Relaxed point defects in KBiO3 (R-3c)

Each is one defect in a periodic cell, named by the atoms that it adds and removes. Nearby atoms may have rearranged, and its site needn't be the most stable one. Unless it was free, the lattice is the bulk crystal's, which may come from another functional.

Bi in place of one K atom (Bi13K11O36, charge +4), loosely relaxed in r2SCAN:
60
Lattice="-8.5354 -4.9279 0 -8.5354 4.9279 0 0 3.2853 -12.2063" pbc="T T T"
Bi -2.977 1.692 -12.187
Bi -5.753 6.46 -12.179
Bi -5.769 0.046 -11.992
Bi -8.54 4.911 -12.002
Bi -2.923 4.89 -12.013
O -9.488 -0.017 -10.923
O -12.622 1.309 -10.85
O -6.922 1.369 -10.864
O -9.126 3.218 -10.875
O -9.571 6.615 -10.897
O -15.271 3.242 -10.841
O -3.48 3.245 -10.842
O -12.571 5.342 -10.827
O -6.846 5.265 -10.822
Bi -8.609 -1.671 -9.742
K -11.429 3.308 -9.618
K -5.733 3.282 -9.502
K -14.212 1.603 -8.587
K -8.549 1.71 -8.618
K -2.877 1.666 -8.568
O -8.643 6.723 -8.066
O -9.701 -0.677 -8.037
O -6.926 -1.037 -7.819
O -11.856 1.716 -7.435
O -9.762 3.689 -7.416
O -12.468 4.562 -7.397
O -6.274 1.769 -7.301
O -4.096 3.637 -7.34
O -6.737 4.562 -7.266
Bi -8.481 -1.618 -6.491
Bi -11.477 0.048 -6.268
Bi -5.666 0.039 -6.315
Bi -8.501 4.801 -6.217
Bi -11.398 3.303 -6.036
Bi -5.673 3.268 -5.913
O -10.217 -1.335 -5.36
O -16.587 1.667 -5.278
O -7.405 -0.376 -5.192
O -10.713 1.581 -4.988
O -13.227 3.531 -5.022
O -5.08 1.534 -4.878
O -10.216 4.668 -4.933
O -12.996 -0.299 -4.826
O -7.446 3.641 -4.807
K -8.448 1.497 -3.553
K -14.443 1.652 -3.584
K -2.76 1.797 -3.572
K -5.616 -0.021 -2.612
K -11.5 0.111 -2.459
K -8.629 4.836 -2.507
O -4.66 -2.041 -1.15
O -2.379 0.045 -1.152
O -7.411 -3.009 -1.135
O -7.97 0.062 -1.143
O -4.557 1.918 -1.131
O -7.481 2.901 -1.123
O -10.359 -1.926 -0.94
O -13.668 0.016 -0.869
O -10.303 1.904 -0.893
Bi -8.515 -1.617 -0.021

Bi in place of one K atom (Bi13K11O36, charge +2), loosely relaxed in r2SCAN:
60
Lattice="-8.5354 -4.9279 0 -8.5354 4.9279 0 0 3.2853 -12.2063" pbc="T T T"
Bi -11.404 -0.019 -12.056
Bi -5.696 0.026 -12.063
Bi -8.509 4.917 -12.063
O -9.492 0.08 -10.944
O -12.567 1.34 -10.908
O -6.867 1.329 -10.898
O -9.099 3.228 -10.916
O -3.394 3.241 -10.883
O -15.098 3.253 -10.941
O -12.477 5.289 -10.91
O -6.809 5.3 -10.881
O -9.553 6.514 -10.94
Bi -8.532 -1.65 -9.793
K -11.379 3.284 -9.572
K -5.698 3.288 -9.555
K -14.176 1.598 -8.59
K -2.906 1.636 -8.591
K -8.529 1.689 -8.598
O -6.958 -1.198 -7.612
O -9.718 -0.485 -7.585
O -8.949 6.614 -7.595
O -11.9 1.691 -7.37
O -6.242 1.718 -7.353
O -9.741 3.623 -7.377
O -12.49 4.535 -7.385
O -4.063 3.612 -7.344
O -6.773 4.553 -7.341
Bi -5.69 0.006 -6.282
Bi -8.531 4.92 -6.265
Bi -8.54 -1.643 -6.211
Bi -11.388 -0.003 -6.249
Bi -11.382 3.284 -6.026
Bi -5.692 3.284 -5.987
O -10.25 -1.309 -5.023
O -7.381 -0.331 -5.043
O -16.512 1.63 -5.034
O -13.19 3.57 -4.965
O -13.016 -0.313 -4.867
O -10.745 1.584 -4.931
O -5.121 1.561 -4.9
O -7.465 3.651 -4.887
O -10.23 4.693 -4.946
K -14.29 1.622 -3.559
K -8.469 1.594 -3.561
K -2.844 1.71 -3.553
K -11.377 0.036 -2.586
K -5.661 -0.017 -2.646
K -8.563 4.913 -2.622
O -7.362 -2.999 -1.173
O -4.608 -1.977 -1.168
O -7.922 0.045 -1.163
O -2.286 0.053 -1.176
O -7.442 2.93 -1.174
O -4.537 1.902 -1.148
O -10.308 -1.936 -1.035
O -13.599 0.032 -1.034
O -10.237 1.908 -1.038
Bi -8.492 -1.637 -0.032
Bi -2.875 -1.61 -0.025
Bi -5.707 3.241 -0.024

Bi in place of one K atom (Bi13K11O36, charge +3, atomic moments summing to 0.9 μB), loosely relaxed in r2SCAN:
60
Lattice="-8.5354 -4.9279 0 -8.5354 4.9279 0 0 3.2853 -12.2063" pbc="T T T"
Bi -5.693 0.032 -12.075
Bi -8.505 4.908 -12.074
Bi -2.875 4.907 -12.067
O -9.488 0.064 -10.967
O -15.106 3.251 -10.966
O -9.548 6.52 -10.965
O -12.57 1.338 -10.918
O -6.878 1.313 -10.903
O -9.084 3.221 -10.922
O -3.386 3.237 -10.891
O -12.48 5.3 -10.917
O -6.814 5.313 -10.888
Bi -8.529 -1.656 -9.916
K -11.371 3.29 -9.6
K -5.709 3.289 -9.586
K -14.162 1.629 -8.627
K -2.91 1.64 -8.621
K -8.545 1.663 -8.624
O -6.969 -1.194 -7.576
O -9.749 -0.527 -7.562
O -8.955 6.607 -7.559
O -11.887 1.69 -7.366
O -9.725 3.615 -7.363
O -4.067 3.648 -7.355
O -12.489 4.543 -7.376
O -6.254 1.727 -7.345
O -6.749 4.596 -7.324
Bi -5.692 0.012 -6.276
Bi -8.529 -1.651 -6.16
Bi -11.395 0.019 -6.204
Bi -8.532 4.915 -6.244
Bi -11.378 3.289 -6.03
Bi -5.699 3.276 -5.982
O -10.259 -1.312 -5.005
O -4.642 -1.338 -4.951
O -7.377 -0.316 -5.022
O -16.497 1.613 -5.01
O -13.04 -0.309 -4.87
O -10.75 1.599 -4.911
O -5.099 1.566 -4.903
O -7.478 3.62 -4.896
O -10.222 4.682 -4.926
K -14.275 1.639 -3.516
K -8.488 1.585 -3.515
K -2.83 1.702 -3.506
K -5.664 -0.01 -2.63
K -8.555 4.908 -2.59
K -11.385 0.029 -2.549
O -7.358 -2.997 -1.186
O -4.608 -1.982 -1.187
O -7.924 0.043 -1.179
O -2.29 0.053 -1.187
O -4.532 1.903 -1.167
O -7.439 2.919 -1.187
O -10.308 -1.941 -1.038
O -13.602 0.032 -1.037
O -10.237 1.902 -1.037
Bi -8.49 -1.638 -0.051
Bi -2.881 -1.611 -0.046
Bi -5.704 3.235 -0.044

Bi in place of one K atom (Bi13K11O36, charge +1, atomic moments summing to 0.8 μB), loosely relaxed in r2SCAN:
60
Lattice="-8.5354 -4.9279 0 -8.5354 4.9279 0 0 3.2853 -12.2063" pbc="T T T"
Bi -5.691 0.033 -12.078
Bi -8.511 4.906 -12.083
Bi -2.878 4.912 -12.075
O -9.473 0.059 -10.971
O -15.132 3.249 -10.967
O -9.537 6.545 -10.974
O -6.867 1.348 -10.915
O -12.572 1.355 -10.925
O -9.118 3.216 -10.938
O -3.399 3.236 -10.899
O -12.46 5.289 -10.925
O -6.807 5.289 -10.903
Bi -8.536 -1.646 -9.902
K -11.383 3.285 -9.574
K -5.693 3.291 -9.568
K -14.191 1.595 -8.625
K -2.899 1.648 -8.622
K -8.523 1.683 -8.633
O -6.916 -1.24 -7.531
O -9.699 -0.437 -7.515
O -9.004 6.602 -7.518
O -12.47 4.566 -7.353
O -11.932 1.694 -7.341
O -6.251 1.711 -7.34
O -9.724 3.596 -7.346
O -4.052 3.608 -7.332
O -6.775 4.563 -7.327
Bi -5.689 0.003 -6.253
Bi -8.537 -1.644 -6.171
Bi -11.382 -0.002 -6.221
Bi -8.534 4.925 -6.236
Bi -11.382 3.286 -6.012
Bi -5.691 3.284 -5.988
O -10.254 -1.314 -4.981
O -7.383 -0.316 -5.004
O -16.495 1.627 -4.993
O -4.645 -1.35 -4.939
O -13.023 -0.314 -4.856
O -10.758 1.591 -4.904
O -5.112 1.57 -4.89
O -7.46 3.643 -4.879
O -10.227 4.683 -4.92
K -14.27 1.626 -3.525
K -8.485 1.603 -3.533
K -2.839 1.7 -3.52
K -11.381 0.025 -2.563
K -5.67 -0.013 -2.64
K -8.553 4.916 -2.601
O -7.357 -2.999 -1.204
O -4.611 -1.973 -1.197
O -7.924 0.045 -1.198
O -2.286 0.055 -1.203
O -4.535 1.896 -1.185
O -7.451 2.915 -1.207
O -10.302 -1.951 -1.07
O -13.614 0.037 -1.067
O -10.237 1.904 -1.066
Bi -8.488 -1.637 -0.068
Bi -2.878 -1.609 -0.058
Bi -5.709 3.235 -0.062

One interstitial K atom (Bi28K29O84, charge +1), relaxed in r2SCAN:
141
Lattice="-2.8451 -8.2132 12.2063 -8.5354 -1.6426 -12.2063 5.6903 -6.5706 -12.2063" pbc="T T T"
K -2.862 -8.09 -21.852
O -1.194 -7.939 -19.526
O -3.946 -6.922 -19.536
O -3.467 -9.861 -19.438
Bi -2.858 -8.2 -18.206
O -4.609 -7.869 -17.085
O 1.08 -7.883 -17.095
O -1.678 -6.861 -17.085
O -5.102 -4.966 -17.09
O -4.543 -11.844 -16.979
O -2.292 -9.854 -16.982
K -5.666 -6.565 -14.815
K 0.001 -6.57 -14.807
K -2.844 -11.496 -14.71
O -7.381 -3.633 -13.537
O -4.533 -14.491 -13.413
O -5.113 -11.438 -13.413
O -1.658 -9.564 -13.412
O 1.091 -8.554 -13.424
O -4.591 -8.542 -13.414
O -2.257 -6.533 -13.434
O 3.425 -6.511 -13.438
O -4.505 -4.639 -13.437
Bi -5.696 -13.124 -12.285
Bi -2.827 -8.215 -12.285
Bi 2.844 -8.194 -12.31
Bi -5.67 -3.292 -12.31
Bi 0.017 -9.867 -12.105
Bi -5.687 -9.836 -12.105
Bi -2.829 -4.932 -12.129
O -6.804 -4.649 -11.077
O -4.035 -13.452 -10.96
O -0.557 -11.552 -10.96
O -6.268 -11.52 -10.969
O -3.942 -9.489 -10.959
O 1.797 -9.517 -10.988
O -6.88 -8.469 -10.99
O -1.15 -8.52 -10.971
O -3.372 -6.614 -10.97
O 2.289 -6.611 -10.98
O -1.095 -4.573 -10.983
O -4.022 -3.603 -10.98
K -2.845 -11.498 -9.622
K -5.574 -6.615 -9.644
K -0.012 -6.546 -9.635
K -8.539 -4.93 -9.156
K -0.024 -13.173 -8.676
K -5.704 -13.107 -8.675
K -2.808 -8.218 -8.675
K 2.749 -8.147 -8.667
K -0.002 -3.284 -8.688
K -5.588 -3.233 -8.666
O -3.426 -13.102 -7.337
O -6.877 -11.163 -7.348
O -1.164 -11.197 -7.338
O -3.941 -10.191 -7.335
O 1.79 -10.199 -7.315
O -0.541 -8.174 -7.346
O -6.283 -8.138 -7.318
O -4.024 -6.257 -7.334
O 1.66 -6.238 -7.34
O -1.09 -5.277 -7.327
O -3.39 -3.246 -7.339
O -6.806 -5.206 -7.232
Bi -2.851 -14.787 -6.195
Bi 0.009 -9.859 -6.194
Bi -5.69 -9.849 -6.194
Bi -2.833 -4.928 -6.189
Bi 2.839 -4.917 -6.189
Bi -8.532 -11.491 -6.019
Bi -2.843 -11.498 -6.027
Bi 2.842 -11.517 -5.997
Bi -5.672 -6.565 -6.001
Bi 0.005 -6.577 -6.019
Bi -8.535 -4.927 -5.983
Bi -2.853 -1.645 -6.019
O -2.266 -13.188 -4.892
O -4.597 -11.157 -4.893
O 1.088 -11.17 -4.882
O -1.668 -10.156 -4.89
O -7.364 -10.141 -4.885
O -5.099 -8.258 -4.881
O 0.595 -8.264 -4.887
O -1.75 -6.242 -4.885
O -4.509 -5.22 -4.876
O 1.178 -5.24 -4.875
O -2.277 -3.33 -4.878
O -7.387 -6.229 -4.777
K 0.001 -3.286 -3.595
K -5.679 -13.131 -3.511
K -0.013 -13.14 -3.511
K -8.543 -8.229 -3.484
K -2.839 -8.227 -3.512
K 2.837 -8.193 -3.484
K -5.669 -3.286 -3.484
K -5.689 -9.855 -2.601
K 0.003 -9.858 -2.601
K -2.852 -4.946 -2.608
O 0.552 -4.93 -1.329
O -1.697 -2.939 -1.328
O -1.678 -12.846 -1.228
O -4.594 -11.837 -1.23
O 1.097 -11.832 -1.228
O -7.95 -9.808 -1.217
O -2.261 -9.813 -1.229
O -4.529 -7.92 -1.227
O 1.171 -7.924 -1.215
O -7.452 -6.924 -1.208
O -1.762 -6.921 -1.233
O -5.1 -4.893 -1.207
Bi -2.844 -11.497 -0.091
Bi -5.7 -6.583 -0.079
Bi -0.015 -6.583 -0.105
Bi 0.003 -3.285 -0.12
Bi -0.003 -13.126 0.078
Bi -8.553 -8.22 0.101
Bi -2.856 -8.223 0.077
O -0.626 -4.922 1.125
O -1.1 -1.922 1.123
O 1.724 -12.754 1.237
O -1.18 -11.801 1.222
O -9.138 -9.936 1.217
O -3.413 -9.904 1.222
O -6.805 -7.879 1.236
O -1.109 -7.852 1.227
O -4.04 -6.911 1.236
K -5.664 -9.858 2.57
K -0.016 -9.878 2.572
K -2.942 -5.008 2.566
K -0.005 -6.687 3.539
O -0.573 -11.446 4.878
O -4.028 -9.553 4.875
O -6.807 -8.584 4.861
O -1.115 -8.579 4.87
O -3.411 -6.527 4.878
O -1.106 -4.643 4.977
Bi -2.852 -8.225 6.018
O -1.744 -9.507 7.328
O -4.528 -8.512 7.326
O -2.263 -6.629 7.331
K -2.857 -8.196 9.6

One K vacancy (Bi28K27O84, charge -1), relaxed in r2SCAN:
139
Lattice="-2.8451 -8.2132 12.2063 -8.5354 -1.6426 -12.2063 5.6903 -6.5706 -12.2063" pbc="T T T"
O -3.369 -9.836 -19.474
O -1.18 -7.852 -19.473
O -3.989 -6.943 -19.47
Bi -2.847 -8.213 -18.19
O -4.51 -11.817 -17.043
O -2.262 -9.896 -17.025
O -4.599 -7.883 -17.028
O 1.103 -7.855 -17.045
O -1.682 -6.869 -17.022
O -5.135 -4.972 -17.045
K -2.845 -11.506 -14.761
K -5.698 -6.57 -14.762
K 0.004 -6.566 -14.76
O -4.514 -14.474 -13.46
O 3.406 -6.527 -13.461
O -7.434 -3.642 -13.463
O -5.129 -11.449 -13.436
O -1.673 -9.558 -13.418
O -4.596 -8.56 -13.42
O 1.097 -8.573 -13.437
O -2.271 -6.526 -13.419
O -4.508 -4.621 -13.438
Bi -5.694 -13.151 -12.305
Bi -2.847 -8.214 -12.281
Bi 2.853 -8.211 -12.306
Bi -5.698 -3.279 -12.308
Bi -5.694 -9.861 -12.109
Bi 0.004 -9.855 -12.109
Bi -2.851 -4.924 -12.11
O -3.98 -13.384 -11.039
O -6.263 -11.552 -10.98
O -0.59 -11.54 -10.97
O -3.94 -9.516 -10.971
O 1.753 -9.501 -10.979
O -6.856 -8.504 -10.971
O -1.171 -8.506 -10.972
O -3.431 -6.615 -10.973
O 2.197 -6.61 -11.04
O -6.757 -4.646 -11.04
O -1.095 -4.594 -10.97
O -4.03 -3.584 -10.983
K -2.868 -11.5 -9.59
K -5.683 -6.551 -9.59
K 0.01 -6.588 -9.59
K -5.606 -13.477 -8.765
K 3.091 -7.975 -8.764
K -6.038 -3.188 -8.766
K 0.002 -13.143 -8.697
K -8.541 -8.215 -8.697
K -2.848 -8.213 -8.7
K -0.003 -3.279 -8.697
O -3.421 -13.077 -7.287
O -6.83 -11.282 -7.314
O -1.15 -11.193 -7.32
O -3.915 -10.173 -7.306
O 1.805 -10.122 -7.31
O -6.279 -8.193 -7.319
O -0.615 -8.158 -7.308
O -4.012 -6.304 -7.31
O 1.65 -6.275 -7.291
O -6.772 -5.284 -7.288
O -1.113 -5.248 -7.318
O -3.518 -3.228 -7.312
Bi -5.689 -9.887 -6.194
Bi 0.023 -9.837 -6.193
Bi -2.876 -4.914 -6.194
Bi -2.853 -14.76 -6.126
Bi -8.515 -4.935 -6.128
Bi 2.825 -4.944 -6.129
Bi -8.535 -11.517 -6.018
Bi -2.828 -11.48 -5.999
Bi 2.858 -11.487 -6.018
Bi -5.686 -6.596 -6.001
Bi -0.028 -6.563 -6.001
Bi -2.865 -1.635 -6.017
O -4.584 -11.153 -4.863
O 1.1 -11.154 -4.888
O -7.366 -10.165 -4.886
O -1.652 -10.142 -4.871
O -5.113 -8.285 -4.874
O 0.564 -8.247 -4.861
O -1.778 -6.217 -4.875
O -4.523 -5.243 -4.86
O -2.275 -3.325 -4.888
O -2.267 -13.158 -4.832
O -7.421 -6.246 -4.836
O 1.145 -5.24 -4.834
K -5.699 -13.132 -3.498
K 0.015 -13.14 -3.513
K -8.543 -8.228 -3.513
K -2.847 -8.213 -3.502
K 2.837 -8.225 -3.497
K -5.68 -3.286 -3.497
K -0.011 -3.273 -3.514
K -5.683 -9.855 -2.583
K -0.007 -9.851 -2.582
K -2.849 -4.936 -2.583
O 1.093 -11.838 -1.25
O -7.955 -9.812 -1.252
O -1.678 -2.991 -1.25
O -1.671 -12.821 -1.23
O -4.592 -11.841 -1.214
O -2.27 -9.807 -1.207
O -4.517 -7.916 -1.207
O 1.166 -7.913 -1.212
O -7.425 -6.929 -1.231
O -1.755 -6.918 -1.208
O -5.114 -4.888 -1.212
O 0.555 -4.891 -1.231
Bi -2.845 -11.498 -0.071
Bi -5.693 -6.573 -0.071
Bi -0.003 -6.569 -0.071
Bi 0.009 -13.143 0.073
Bi -8.544 -8.222 0.073
Bi -2.847 -8.213 0.108
Bi -0.005 -3.275 0.072
O 1.755 -12.813 1.196
O -1.167 -11.795 1.226
O -9.132 -9.9 1.193
O -3.447 -9.901 1.239
O -6.79 -7.876 1.227
O -1.087 -7.887 1.24
O -4.009 -6.85 1.239
O -0.584 -4.967 1.226
O -1.163 -1.926 1.193
K -5.751 -9.88 2.613
K 0.046 -9.893 2.613
K -2.839 -4.869 2.612
O -0.617 -11.479 4.921
O -4.032 -9.555 4.872
O -1.089 -8.563 4.876
O -6.791 -8.508 4.925
O -3.421 -6.515 4.875
O -1.135 -4.645 4.919
Bi -2.847 -8.213 6.013
O -1.751 -9.508 7.325
O -4.514 -8.52 7.328
O -2.276 -6.616 7.326
K -2.847 -8.213 9.629
